Relaxed crystal structures

InAlAs2 (P-4m2), relaxed in HSEsol:
{"group": "P-4m2", "cell": {"a": 4.129, "c": 5.84}, "sites": [["In", "1a", 0, 0, 0], ["Al", "1c", 0.5, 0.5, 0.5], ["As", "2g", 0, 0.5, 0.2702]]}

CaBi2Te4 (R-3m), relaxed in HSEsol:
{"group": "R-3m", "cell": {"a": 4.385, "c": 42.393}, "sites": [["Ca", "3a", 0, 0, 0], ["Bi", "6c", 0, 0, 0.4251], ["Te", "6c", 0, 0, 0.1309], ["Te", "6c", 0, 0, 0.2896]]}

K2CuSb (Cmcm), relaxed in HSEsol:
{"group": "Cmcm", "cell": {"a": 10.459, "b": 7.858, "c": 6.192}, "sites": [["K", "8g", 0.1676, 0.3456, 0.25], ["Cu", "4a", 0, 0, 0], ["Sb", "4c", 0, 0.7518, 0.25]]}

LaGaTe2 (P21/m), relaxed in HSEsol:
{"group": "P2_1/m", "cell": {"a": 6.225, "b": 4.474, "c": 8.745, "beta": 110.42}, "sites": [["La", "2e", 0.1369, 0.25, 0.2915], ["Ga", "2e", 0.2628, 0.25, 0.8125], ["Te", "2e", 0.7054, 0.25, 0.4204], ["Te", "2e", 0.7238, 0.25, 0.9305]]}

LaGaTe2 (Cmcm), relaxed in HSEsol:
{"group": "Cmcm", "cell": {"a": 4.432, "b": 26.244, "c": 4.416}, "sites": [["La", "4c", 0, 0.3289, 0.25], ["Ga", "4c", 0, 0.0195, 0.25], ["Te", "4c", 0, 0.5813, 0.25], ["Te", "4c", 0, 0.203, 0.25]]}

LaGaTe2 (R-3m), relaxed in HSEsol:
{"group": "R-3m", "cell": {"a": 4.508, "c": 22.682}, "sites": [["Ga", "3a", 0, 0, 0], ["La", "3b", 0, 0, 0.5], ["Te", "6c", 0, 0, 0.249]]}
